Relaxed structures: amorphous SiO2/HfO2 with an oxide layer of 75% W and 25% Zr

Each slab has the added oxide between SiO2 below and HfO2 above. Learned potentials melted, quenched and relaxed it. DFT then relaxed only its middle, for up to 12 steps.

A slab (Hf24O118Si24W6Zr2), relaxed in r2SCAN:
174
Lattice="10.5 0 0 0 10.5 0 0 0 30" pbc="T T F"
O 7.251 0.693 5.109
O 0.292 7.362 5.14
O 4.544 0.043 5.193
O 9.718 9.804 5.225
O 3.735 7.748 5.335
O 1.915 9.595 5.265
O 5.562 2.706 5.583
O 0.119 4.393 5.558
Si 5.759 1.071 5.747
Si 0.486 8.895 5.71
Si 3.477 9.357 5.715
Si 8.717 0.44 5.841
O 9.642 1.796 5.84
O 4.323 5.068 5.84
Si 0.344 5.976 6.037
Si 3.5 6.407 6.296
Si 5.507 4.121 6.455
O 1.92 6.02 6.514
Si 10.071 3.192 6.552
O 6.832 5.11 6.587
O 9.479 6.137 6.966
O 5.866 0.78 7.343
O 8.721 3.647 7.317
O 0.529 8.757 7.344
O 3.595 9.379 7.344
O 8.28 10.356 7.313
Si 8.234 5.179 7.454
O 4.152 6.838 7.723
O 6.113 8.684 7.729
O 0.654 3.058 7.768
O 5.189 3.599 7.963
Si 6.819 10.139 7.996
Si 4.563 8.34 8.148
O 0.574 0.648 8.34
Si 0.458 9.596 8.716
O 8.022 5.938 8.805
Si 0.544 2.085 9.022
O 9.625 9.051 9.504
Si 5.519 3.878 9.594
O 6.857 10.237 9.611
O 4.283 8.357 9.734
O 1.657 9.332 9.766
O 9.671 2.32 9.87
O 1.802 2.234 10.004
O 6.449 2.635 10.1
O 6.345 5.157 10.338
Si 7.898 5.726 10.368
O 4.138 3.862 10.46
O 9.006 4.678 10.899
O 8.397 7.13 11.023
Si 9.289 8.506 11.006
Si 9.45 3.167 11.248
Si 6.814 9.965 11.213
Si 4.27 8.336 11.346
Si 1.501 9.474 11.378
Si 1.581 2.016 11.6
Si 6.677 2.32 11.694
O 5.734 8.882 11.724
O 8.299 9.571 11.707
O 1.111 0.482 11.846
O 0.239 8.493 11.789
O 2.987 9.159 11.925
O 6.343 0.791 11.969
O 0.395 3.08 11.991
O 8.213 2.597 12.116
Si 4.059 3.495 12.055
O 4.106 6.926 12.101
O 3.01 2.276 12.287
O 5.571 3.147 12.549
O 3.487 4.648 12.994
Si 3.709 6.165 13.466
O 10.304 1.902 14.134
O 2.403 6.599 14.302
O 4.948 6.268 14.556
O 7.685 0.309 14.931
O 7.088 5.076 14.909
O 9.674 5.66 15.317
O 2.267 1.442 15.411
O 1.098 3.895 15.576
W 0.35 2.234 15.688
Zr 1.185 6.067 15.771
O 4.063 4.093 15.98
W 5.325 5.216 16.088
W 8.351 4.819 16.174
O 0.713 7.975 16.201
O 9.191 3.195 16.327
O 10.431 0.524 16.479
O 3.258 9.55 16.544
W 7.549 10.316 16.555
O 5.918 9.551 16.821
W 2.769 0.796 17.002
O 8.619 8.915 16.991
O 6.56 4.263 17.07
O 4.819 6.51 17.358
Hf 0.059 9.235 17.448
O 4.334 1.413 17.595
O 8.357 6.006 17.578
O 7.939 1.16 17.661
O 1.67 5.924 17.678
Hf 4.493 8.56 17.749
O 1.599 2.097 17.762
O 1.719 10.215 18.36
O 10.255 7.759 19.143
O 3.319 7.517 19.345
O 5.996 7.814 19.27
O 4.082 9.841 19.269
O 9.916 2.478 19.43
O 9.907 10.384 19.419
O 6.581 2.494 19.465
O 10.134 5.228 19.548
Zr 8.498 6.405 19.532
Hf 1.073 1.324 19.605
O 3.452 5.085 19.615
O 6.419 5.398 19.58
Hf 1.413 6.339 19.564
O 6.64 10.439 19.564
Hf 4.954 1.25 19.727
Hf 8.257 1.267 19.766
O 3.05 1.928 19.879
W 4.842 6.366 19.981
O 8.302 7.967 20.845
Hf 3.105 9.088 20.93
Hf 10.127 9.056 20.918
Hf 6.624 3.813 21.002
Hf 10.035 3.813 21.004
O 1.41 7.917 21.014
Hf 6.547 9.087 20.969
Hf 3.023 3.605 21.064
O 1.195 2.665 21.245
O 4.892 2.743 21.276
O 8.3 2.684 21.322
O 1.413 10.417 21.282
O 1.451 5.16 21.358
O 8.328 5.237 21.352
O 4.78 7.742 21.35
O 4.946 5.278 21.516
O 4.85 10.446 21.484
O 8.364 10.43 21.462
O 6.614 4.05 23.099
O 3.114 4.052 23.101
O 10.111 4.053 23.102
O 3.116 9.303 23.098
O 6.612 9.299 23.099
O 10.111 9.302 23.096
O 3.114 1.329 23.294
O 6.613 1.326 23.294
O 10.113 1.328 23.293
O 3.112 6.577 23.292
O 6.613 6.574 23.294
O 10.112 6.577 23.293
Hf 1.363 0.214 23.581
Hf 4.862 0.212 23.585
Hf 8.363 0.212 23.584
Hf 1.362 5.463 23.585
Hf 4.862 5.461 23.582
Hf 8.362 5.461 23.584
Hf 3.115 2.797 24.685
Hf 6.614 2.796 24.683
Hf 10.113 2.797 24.684
Hf 3.114 8.047 24.681
Hf 6.613 8.045 24.683
Hf 10.113 8.048 24.68
O 1.363 1.649 25.109
O 4.863 1.647 25.111
O 8.364 1.647 25.11
O 1.363 4.091 25.057
O 4.864 4.088 25.055
O 8.361 4.088 25.057
O 1.363 6.9 25.108
O 4.862 6.897 25.107
O 8.363 6.897 25.109
O 1.362 9.341 25.05
O 4.862 9.338 25.056
O 8.364 9.338 25.055

A slab (Hf24O118Si24W6Zr2), relaxed in r2SCAN:
174
Lattice="10.5 0 0 0 10.5 0 0 0 30" pbc="T T F"
O 6.674 5.241 5.052
O 9.338 4.465 5.192
O 5.724 2.921 5.296
O 8.583 6.984 5.281
O 5.652 0.36 5.425
O 3.814 4.537 5.507
O 0.122 8.522 5.524
O 7.84 9.416 5.52
O 0.932 2.723 5.568
Si 8.158 5.497 5.681
O 5.369 8.294 5.672
O 1.144 0.239 5.766
Si 5.435 4.437 5.751
O 3.397 1.702 5.859
O 3.029 6.829 5.888
Si 9.041 8.372 5.938
Si 5.002 1.686 6.042
Si 0.051 3.935 6.146
Si 6.322 9.556 6.086
Si 1.845 1.586 6.269
O 1.177 5.092 6.368
O 2.973 9.179 6.413
Si 1.333 9.261 6.37
Si 2.759 5.348 6.47
Si 4.019 7.942 6.504
O 5.596 4.886 7.313
O 8.157 5.403 7.309
O 9.838 3.473 7.541
O 5.412 1.902 7.587
O 8.956 8.503 7.559
O 6.14 9.698 7.704
O 1.737 1.59 7.888
O 4.577 7.365 7.94
O 0.969 8.95 7.927
O 3.217 5.222 8.052
Si 8.679 4.283 8.359
Si 4.744 5.787 8.366
O 9.903 0.354 8.621
Si 9.995 9.21 8.572
O 7.448 3.324 8.817
Si 6.092 2.425 8.951
Si 0.858 1.056 9.167
Si 6.297 9.936 9.292
O 6.252 1 9.695
O 9.229 4.92 9.745
O 5.058 3.31 9.82
O 4.982 6.158 9.913
O 9.975 8.344 9.906
O 5.229 8.975 9.984
O 0.706 2.346 10.125
O 7.663 9.537 10.102
O 1.602 10.444 10.098
O 2.872 8.15 10.2
Si 4.394 7.657 10.392
O 2.869 3.746 11.14
Si 2.186 9.32 11.139
Si 4.426 3.301 11.324
Si 1.394 3.066 11.43
Si 9.489 5.01 11.357
Si 10.085 8.075 11.485
Si 7.734 9.748 11.711
O 0.326 4.225 11.79
O 9.699 6.553 11.776
O 1.046 8.499 11.949
O 4.523 7.42 11.974
O 4.541 1.877 12.066
O 7.603 0.803 12.22
O 5.421 4.324 12.186
O 8.202 4.478 12.221
O 9.058 9.059 12.256
O 3.054 10.035 12.296
O 6.454 9.169 12.511
O 1.619 2.017 12.633
O 6.76 6.614 12.977
Si 5.657 7.84 12.993
Hf 3.2 1.152 13.438
W 6.728 4.826 13.409
W 6.696 1.116 13.837
O 6.865 2.886 14.013
O 3.799 3.095 14.24
O 5.076 0.487 14.356
O 5.01 8.102 14.39
O 5.487 5.015 14.729
O 0.564 9.162 14.85
O 8.07 5.249 14.871
O 7.711 0.442 15.021
O 2.22 0.783 15.563
W 3.884 4.139 15.678
O 3.267 5.859 15.921
O 7.285 7.948 16.019
Zr 5.392 8.875 16.149
O 2.312 3.464 16.224
O 3.152 8.835 16.224
W 1.418 9.664 16.219
W 7.984 6.326 16.368
O 4.926 3.515 17.008
O 9.533 6.626 17.195
O 0.258 0.285 17.274
O 5.48 10.472 17.283
Hf 1.668 2.006 17.417
Hf 2.854 7.109 17.45
O 1.072 8.194 17.431
O 6.974 5.654 17.579
O 4.972 7.536 17.567
O 0.142 3.332 17.866
O 2.727 0.567 18.34
O 1.558 5.973 18.577
O 2.776 3.081 18.782
O 4.027 5.523 19.014
O 8.751 8.71 18.973
Zr 4.497 10.369 18.967
O 8.883 1.853 19.107
Hf 4.883 3.576 19.096
Hf 10.39 7.142 19.14
O 3.32 8.432 19.194
Hf 9.801 10.487 19.23
O 9.464 5.083 19.373
W 10.062 3.17 19.579
Hf 5.074 7.215 19.625
O 0.731 1.49 19.736
O 4.734 1.675 19.751
O 0.656 9.109 19.82
O 6.541 4.181 19.868
O 5.944 9.113 19.871
Hf 2.406 5.264 20.377
Hf 2.65 1.916 20.496
O 1.117 3.677 20.617
Hf 7.95 5.197 20.744
O 6.687 6.818 20.674
Hf 7.748 8.66 20.75
O 1.205 6.827 20.809
Hf 2.203 8.599 20.934
O 3.732 3.656 21.029
O 9.108 7.077 21.017
O 3.191 10.458 21.047
O 3.739 6.984 21.147
O 8.91 10.309 21.053
O 8.976 3.471 21.155
O 5.51 1.722 22.747
O 0.255 5.24 22.748
O 5.504 5.226 22.742
O 0.261 1.731 22.752
O 0.263 8.745 22.759
O 5.511 8.721 22.75
O 2.98 1.729 22.944
O 8.23 1.73 22.948
O 2.974 5.229 22.935
O 8.227 5.235 22.942
O 2.981 8.732 22.947
O 8.233 8.734 22.954
Hf 4.091 3.48 23.224
Hf 9.34 3.484 23.229
Hf 4.095 6.978 23.225
Hf 9.345 6.984 23.238
Hf 4.096 10.479 23.23
Hf 9.349 10.484 23.242
Hf 1.507 1.733 24.337
Hf 6.756 1.727 24.335
Hf 1.507 5.232 24.332
Hf 6.752 5.228 24.33
Hf 1.512 8.734 24.342
Hf 6.758 8.726 24.338
O 0.206 3.491 24.703
O 5.455 3.479 24.701
O 0.214 6.988 24.712
O 5.46 6.971 24.704
O 0.212 10.492 24.723
O 5.461 10.475 24.708
O 2.65 3.483 24.754
O 7.897 3.48 24.753
O 2.657 6.978 24.753
O 7.902 6.977 24.763
O 2.656 10.484 24.759
O 7.902 10.48 24.765

A slab (Hf24O118Si24W6Zr2), relaxed in r2SCAN:
174
Lattice="10.5 0 0 0 10.5 0 0 0 30" pbc="T T F"
O 9.456 5.36 5.156
O 6.75 5.894 5.178
O 4.896 7.964 5.152
O 4.37 0.25 5.452
O 1.628 4.806 5.538
O 0.571 7.324 5.452
O 4.18 5.397 5.61
O 2.514 9.02 5.553
Si 5.356 6.507 5.771
O 6.089 2.103 5.919
O 3.513 2.834 5.897
Si 0.357 5.767 5.891
Si 4.083 9.208 5.876
O 0.042 10.028 5.906
Si 8.049 5.33 5.983
Si 1.043 8.726 6.113
Si 3.06 4.377 6.211
Si 4.574 1.642 6.27
O 7.927 3.803 6.491
O 8.487 1.21 6.688
Si 7.349 2.369 6.899
Si 9.803 0.37 7.11
O 8.207 6.273 7.303
O 5.62 6.753 7.354
O 0.142 5.611 7.512
O 4.476 9.098 7.457
O 1.114 8.47 7.705
O 0.369 1.413 7.815
O 2.906 4.525 7.834
O 4.504 1.344 7.875
O 9.441 9.755 8.239
Si 4.758 7.742 8.291
O 6.78 2.412 8.436
Si 9.351 6.058 8.417
O 3.315 7.041 8.457
Si 0.017 8.71 8.863
Si 2.758 5.637 9.033
Si 5.593 1.538 9.087
O 9.543 7.464 9.109
Si 0.859 1.888 9.36
O 8.964 4.965 9.544
O 2.189 2.809 9.628
O 6.34 0.249 9.755
O 1.351 5.985 9.799
O 5.093 8.101 9.851
O 10.089 2.662 9.97
O 3.698 4.896 10.147
O 0.99 8.7 10.11
O 4.794 2.396 10.187
O 1.24 0.653 10.323
Si 3.5 3.312 10.469
Si 9.468 3.953 10.72
Si 1.538 9.803 11.13
O 8.403 9.463 11.224
Si 6.982 10.312 11.217
Si 0.632 6.232 11.262
Si 4.541 8.622 11.316
O 3.133 9.507 11.332
O 0.081 4.745 11.615
O 9.899 7.242 11.6
O 8.296 3.484 11.709
O 5.783 9.46 11.909
O 7.209 1.147 12.05
O 3.425 3.288 12.093
O 1.793 6.795 12.225
Si 9.543 8.726 12.175
O 0.441 9.621 12.333
O 4.278 7.402 12.375
Si 7.879 2.38 12.841
O 1.422 2.224 13.42
W 3.007 6.78 13.643
O 8.936 8.496 13.626
O 9.134 1.837 13.69
O 6.726 3.006 13.789
W 3.081 2.868 13.857
O 3.851 1.37 14.018
O 2.689 5.094 13.959
O 2.076 7.909 14.681
O 6.62 8.272 14.83
O 4.46 6.757 14.944
Hf 0.094 1.94 14.986
O 4.585 3.662 15.021
Si 8.249 8.34 15.063
O 4.221 9.616 15.378
O 1.815 3.193 15.499
O 8.357 3.832 15.506
O 0.759 0.144 15.559
W 6.378 3.633 15.573
O 8.726 6.985 15.81
W 5.106 8.196 15.901
O 8.52 9.688 15.889
Hf 2.132 9.349 16.286
O 6.539 5.194 16.498
O 0.277 4.865 16.764
Zr 8.722 5.262 16.797
O 9.997 1.966 16.919
O 6.41 2.443 16.854
O 3.495 7.959 17.119
W 1.9 4.067 17.164
Zr 9.703 10.333 17.316
O 3.086 5.332 17.358
O 6.076 8.285 17.424
O 0.581 8.675 17.381
O 3.164 2.627 17.452
O 3.037 0.09 17.666
O 5.459 0.702 18.622
O 0.63 0.576 18.734
W 3.829 1.389 18.678
O 8.451 3.681 18.651
O 8.751 8.902 18.703
O 8.45 0.98 18.764
O 1.266 3.48 18.802
O 8.595 6.337 18.754
O 1.298 6.162 18.938
Hf 3.101 7.072 18.904
Hf 10.048 2.355 19.13
O 5.058 6.389 19.13
Hf 6.777 2.368 19.163
O 4.849 3.04 19.227
Hf 6.875 7.601 19.198
Hf 10.398 7.736 19.299
O 1.958 8.601 19.649
O 3.045 1.033 20.307
Hf 8.464 5.04 20.448
O 6.75 9.091 20.384
O 6.731 3.962 20.522
Hf 4.827 4.813 20.516
Hf 8.318 10.249 20.472
Hf 1.284 10.328 20.466
O 10.136 3.84 20.64
Hf 1.414 4.879 20.567
O 10.159 9.133 20.744
O 3.09 3.89 20.787
O 10.201 1.239 20.907
O 7.042 1.349 20.858
O 3.182 6.389 20.859
O 10.186 6.432 20.901
O 6.971 6.472 20.895
O 1.485 0.065 22.555
O 4.995 0.065 22.557
O 8.486 0.064 22.56
O 1.486 5.316 22.556
O 4.992 5.316 22.558
O 8.486 5.313 22.559
O 1.485 2.589 22.748
O 1.487 7.84 22.747
O 4.988 2.59 22.75
O 8.485 2.588 22.756
O 4.99 7.84 22.751
O 8.488 7.839 22.753
Hf 3.237 1.476 23.039
Hf 6.736 1.473 23.044
Hf 10.235 1.474 23.042
Hf 3.238 6.726 23.039
Hf 6.738 6.723 23.043
Hf 10.236 6.725 23.041
Hf 1.486 4.06 24.137
Hf 4.987 4.06 24.14
Hf 8.486 4.059 24.143
Hf 1.489 9.31 24.138
Hf 4.991 9.31 24.14
Hf 8.489 9.309 24.142
O 3.238 0.102 24.508
O 6.737 0.1 24.518
O 10.237 0.102 24.515
O 3.236 5.352 24.509
O 6.736 5.35 24.516
O 10.235 5.352 24.514
O 3.235 2.912 24.563
O 6.734 2.909 24.57
O 10.237 2.912 24.567
O 3.238 8.162 24.565
O 6.739 8.159 24.569
O 10.24 8.162 24.565

A slab (Hf24O118Si24W6Zr2), relaxed in r2SCAN:
174
Lattice="10.5 0 0 0 10.5 0 0 0 30" pbc="T T F"
O 3.771 7.743 5.077
O 9.585 5.311 5.181
O 9.465 2.635 5.304
O 9.933 0.17 5.355
O 1.26 6.575 5.354
O 5.697 9.625 5.358
O 1.648 9.165 5.455
O 7.476 1.032 5.718
O 9.752 8.157 5.734
O 6.062 6.858 5.849
Si 2.315 7.725 5.774
Si 10.224 6.617 5.919
Si 5.131 8.196 5.864
Si 9.016 1.282 6.072
O 4.958 1.707 6.055
Si 9.757 3.975 6.109
Si 0.182 9.459 6.071
Si 6.038 0.501 6.181
O 5.662 4.224 6.423
O 0.708 3.971 6.826
Si 4.71 3.021 6.993
O 3.136 3.356 7.021
Si 5.891 5.716 7.023
O 8.655 4.036 7.298
O 2.402 7.455 7.384
O 4.741 8.423 7.435
O 9.818 6.382 7.491
O 0.458 9.829 7.647
O 6.136 0.165 7.741
O 9.345 1.273 7.692
Si 1.774 3.389 7.891
O 4.539 5.926 7.914
O 7.151 5.95 8.012
Si 8.667 5.42 8.132
Si 3.788 7.325 8.191
O 1.317 1.88 8.322
Si 0.189 0.711 8.481
O 5.104 2.772 8.537
O 2.076 4.482 9.03
Si 5.497 10.476 9.236
O 3.879 10.181 9.435
O 9.276 5.311 9.662
O 3.453 7.626 9.714
O 6.234 9.101 9.701
O 10.465 10.488 9.936
Si 4.963 2.732 10.153
O 5.652 1.242 10.325
O 0.146 7.529 10.352
Si 3.413 9.041 10.524
O 3.375 2.988 10.621
Si 2.572 4.468 10.582
Si 10.315 5.966 10.749
Si 0.354 9.122 10.814
O 5.784 3.948 10.892
O 5.993 6.689 11.003
Si 6.024 8.314 11.11
O 1.941 9.316 11.093
O 1.119 5.025 11.174
O 3.681 5.42 11.278
Si 5.289 5.346 11.636
O 4.575 8.867 11.661
O 7.29 8.83 11.918
O 9.933 9.218 12.127
O 9.463 5.888 12.168
Si 8.482 9.426 12.802
O 8.338 0.48 13.169
O 5.622 5.346 13.22
O 8.374 3.674 13.406
O 2.293 7.559 13.422
W 9.299 5.136 13.852
O 5.516 2.097 14.072
O 8.261 8.504 14.107
Zr 7.475 1.861 14.264
O 10.219 7.074 14.362
O 0.205 4.433 14.651
O 1.008 9.672 14.688
O 3.548 0.347 14.942
W 1.415 7.707 14.862
O 8.104 5.846 15.053
Si 4.964 1.08 15.241
Hf 5.482 5.493 15.216
O 3.912 4.385 15.371
O 6.426 0.317 15.513
O 1.591 2.132 15.523
O 4.755 7.248 15.564
O 1.879 6.152 15.659
W 8.798 7.944 15.8
W 1.776 0.375 15.88
O 8.075 2.745 15.915
Hf 2.084 4.196 15.973
O 2.569 8.594 16.275
O 8.662 9.679 16.304
O 4.735 1.859 16.642
O 10.283 7.703 16.714
O 7.272 7.653 16.807
Si 4.066 8.129 16.752
O 0.376 0.212 17.022
O 6.345 5.099 17.132
O 4.889 9.485 17.106
Hf 6.952 9.741 17.42
O 2.769 0.479 17.478
Zr 8.012 3.863 17.513
O 2.338 4.578 17.834
O 9.758 4.962 17.777
O 4.141 7.131 18.079
W 4.345 0.931 18.296
O 6.204 0.809 18.512
O 8.249 2.444 18.785
Hf 6.313 6.396 18.867
O 0.936 1.96 19.04
O 4.063 2.513 19.02
O 8.389 10.197 19.026
Hf 0.006 0.246 19.069
O 8.494 7.296 19.056
O 6.262 8.488 19.067
Hf 2.89 5.872 19.221
O 0.878 6.603 19.26
O 1.435 9.457 19.298
O 7.768 5.039 19.401
W 9.603 5.777 19.417
O 4.071 10.266 19.715
O 4.863 5.203 19.75
Hf 7.727 1.349 20.306
O 10.143 4.494 20.527
O 2.518 4.47 20.602
Hf 8.136 8.598 20.611
Hf 1.047 2.963 20.676
Hf 0.988 8.176 20.666
Hf 4.364 3.413 20.775
Hf 5.039 8.879 20.761
O 9.923 9.534 20.817
O 2.939 7.433 20.919
O 9.707 1.702 21.035
O 6.122 2.268 21.043
O 9.705 7.03 21.144
O 6.356 7.226 21.086
O 6.635 10.026 21.097
O 2.824 2.04 21.234
O 1.046 3.138 22.79
O 4.552 3.137 22.784
O 8.05 3.138 22.787
O 1.051 8.389 22.8
O 4.553 8.389 22.8
O 8.054 8.392 22.802
O 1.05 0.611 22.988
O 4.551 0.61 22.987
O 8.051 0.61 22.995
O 1.052 5.863 22.988
O 4.552 5.863 22.983
O 8.051 5.865 22.989
Hf 2.801 1.727 23.27
Hf 6.3 1.726 23.272
Hf 9.8 1.728 23.276
Hf 2.802 6.98 23.281
Hf 6.301 6.98 23.28
Hf 9.802 6.981 23.282
Hf 1.05 4.391 24.374
Hf 4.551 4.39 24.369
Hf 8.049 4.39 24.372
Hf 1.051 9.645 24.383
Hf 4.55 9.644 24.384
Hf 8.051 9.642 24.387
O 2.802 3.098 24.74
O 6.299 3.096 24.741
O 9.797 3.098 24.747
O 2.8 0.294 24.805
O 6.297 0.291 24.808
O 9.802 0.293 24.809
O 2.802 5.538 24.802
O 6.298 5.537 24.802
O 9.8 5.538 24.802
O 6.302 8.348 24.756
O 2.801 8.351 24.754
O 9.804 8.35 24.758

A slab (Hf24O118Si24W6Zr2), relaxed in r2SCAN:
174
Lattice="10.5 0 0 0 10.5 0 0 0 30" pbc="T T F"
O 0.125 0.099 5.006
O 0.422 7.996 5.063
O 2.744 9.601 5.212
O 8.546 9.056 5.309
O 8.246 1.367 5.43
Si 1.164 9.407 5.471
O 7.656 3.997 5.614
O 8.871 6.288 5.573
Si 9.131 0.048 5.712
Si 9.46 7.758 5.793
O 6.388 6.367 6.149
O 4.395 0.877 6.162
O 4.925 8.612 6.227
Si 7.702 5.45 6.349
Si 7.792 2.586 6.42
Si 3.871 9.848 6.397
O 3.899 6.18 6.87
Si 5.206 7.167 6.91
O 3.931 3.467 6.974
O 6.352 2.299 7.073
O 1.158 9.436 7.083
Si 4.771 2.083 7.205
O 9.299 10.493 7.342
O 9.624 7.905 7.429
O 8.867 2.793 7.631
Si 3.706 4.853 7.805
Si 10.282 9.322 7.889
O 7.91 5.144 7.954
O 3.472 9.816 7.985
O 2.251 5.004 8.504
O 5.641 7.363 8.475
O 4.45 1.598 8.719
Si 8.786 3.986 8.742
O 10.219 4.684 8.818
O 4.754 5.014 9.099
Si 3.724 0.25 9.28
Si 1.121 4.538 9.547
O 0.09 9.34 9.46
Si 5.447 6.354 9.723
O 1.273 2.992 9.989
O 2.389 0.687 10.091
O 8.282 3.466 10.152
O 4.605 9.995 10.39
O 6.877 6.066 10.469
O 9.204 7.441 10.613
O 6.846 8.67 10.583
O 4.598 7.3 10.772
O 1.111 5.438 10.858
Si 10.283 8.643 10.882
Si 2.043 1.994 10.971
Si 7.675 7.353 11.086
Si 5.296 8.754 11.118
O 3.475 2.755 11.36
O 1.081 7.936 11.564
Si 7.885 3.044 11.658
O 6.241 3.101 11.676
O 9.684 9.765 11.843
O 8.329 1.515 11.909
Si 1.1 6.406 12.13
O 1.303 1.683 12.34
W 4.684 3.158 12.667
O 7.581 7.435 12.708
O 5.42 8.964 12.723
Si 8.91 0.297 12.811
O 8.411 4.044 12.777
O 4.935 4.991 13.002
O 2.407 5.929 12.957
O 10.377 6.204 13.16
Si 6.828 8.66 13.503
O 7.7 10.007 13.523
O 5.126 1.688 13.607
O 9.926 0.862 13.917
Si 0.721 1.843 13.89
O 0.252 3.365 14.114
O 3.466 3.433 14.098
Hf 9.485 4.862 14.226
W 3.606 5.634 14.343
O 3.995 7.279 14.475
O 1.847 1.348 14.923
O 6.624 8.118 15.012
O 7.72 5.653 15.071
Zr 3.799 1.602 15.266
O 2.308 5.307 15.646
O 5.097 5.25 15.681
O 4.367 10.178 15.763
W 6.39 6.508 15.955
O 10.22 5.023 16.296
O 8.949 9.745 16.404
O 4.609 2.503 16.703
O 9.982 1.866 16.842
Si 1.274 5.085 16.904
O 4.882 7.628 16.883
W 4.844 9.384 17.316
O 7.495 3.165 17.403
W 9.83 0.2 17.505
O 7.115 6.468 17.534
O 6.451 10.042 17.619
Hf 9.304 3.689 17.793
O 1.338 3.77 17.812
O 1.538 6.356 17.895
O 0.838 9.777 17.882
Zr 5.737 2.879 18.362
O 3.688 10.106 18.465
O 8.907 0.396 19.086
O 8.687 5.091 19.201
O 5.903 4.68 19.34
O 3.897 2.39 19.374
O 5.814 8.223 19.389
O 9.953 2.901 19.458
O 3.227 4.944 19.455
O 3.146 7.938 19.456
O 8.315 8.189 19.519
O 6.255 1.326 19.552
O 1.345 1.183 19.716
W 2.098 6.391 19.719
Hf 7.12 6.437 19.697
Hf 1.847 3.094 19.843
Hf 1.807 9.707 19.779
Hf 7.038 9.913 19.753
O 0.766 7.755 20.145
O 0.849 5.163 20.349
Hf 4.693 1.437 21.038
Hf 9.901 1.362 21.008
Hf 9.515 4.401 21.02
Hf 4.53 8.23 21.028
Hf 4.633 4.615 21.059
Hf 9.537 8.319 21.078
O 0.27 9.958 21.12
O 5.674 6.447 21.209
O 5.599 9.988 21.203
O 8.5 6.385 21.42
O 3.077 9.859 21.365
O 8.406 2.823 21.511
O 5.675 3.027 21.53
O 3.099 3.075 21.518
O 3.026 6.487 21.462
O 8.273 9.966 21.46
O 0.535 2.929 21.551
O 4.233 1.195 23.135
O 9.485 1.196 23.146
O 4.233 4.702 23.14
O 9.484 4.699 23.147
O 4.232 8.194 23.137
O 9.486 8.193 23.146
O 1.706 1.195 23.332
O 6.958 1.196 23.336
O 1.704 4.699 23.327
O 6.959 4.697 23.337
O 1.703 8.192 23.333
O 6.957 8.196 23.339
Hf 2.822 2.947 23.614
Hf 8.075 2.946 23.627
Hf 2.824 6.446 23.619
Hf 8.075 6.448 23.63
Hf 2.821 9.944 23.616
Hf 8.073 9.946 23.629
Hf 0.24 1.194 24.727
Hf 5.483 1.195 24.721
Hf 0.241 4.695 24.728
Hf 5.487 4.696 24.724
Hf 0.238 8.193 24.731
Hf 5.483 8.195 24.725
O 1.388 2.948 25.144
O 4.19 2.947 25.089
O 6.632 2.946 25.148
O 9.445 2.946 25.101
O 4.189 6.455 25.098
O 9.443 6.452 25.107
O 1.388 9.943 25.15
O 4.19 9.947 25.09
O 9.446 9.947 25.1
O 1.387 6.441 25.151
O 6.631 6.444 25.152
O 6.632 9.946 25.152
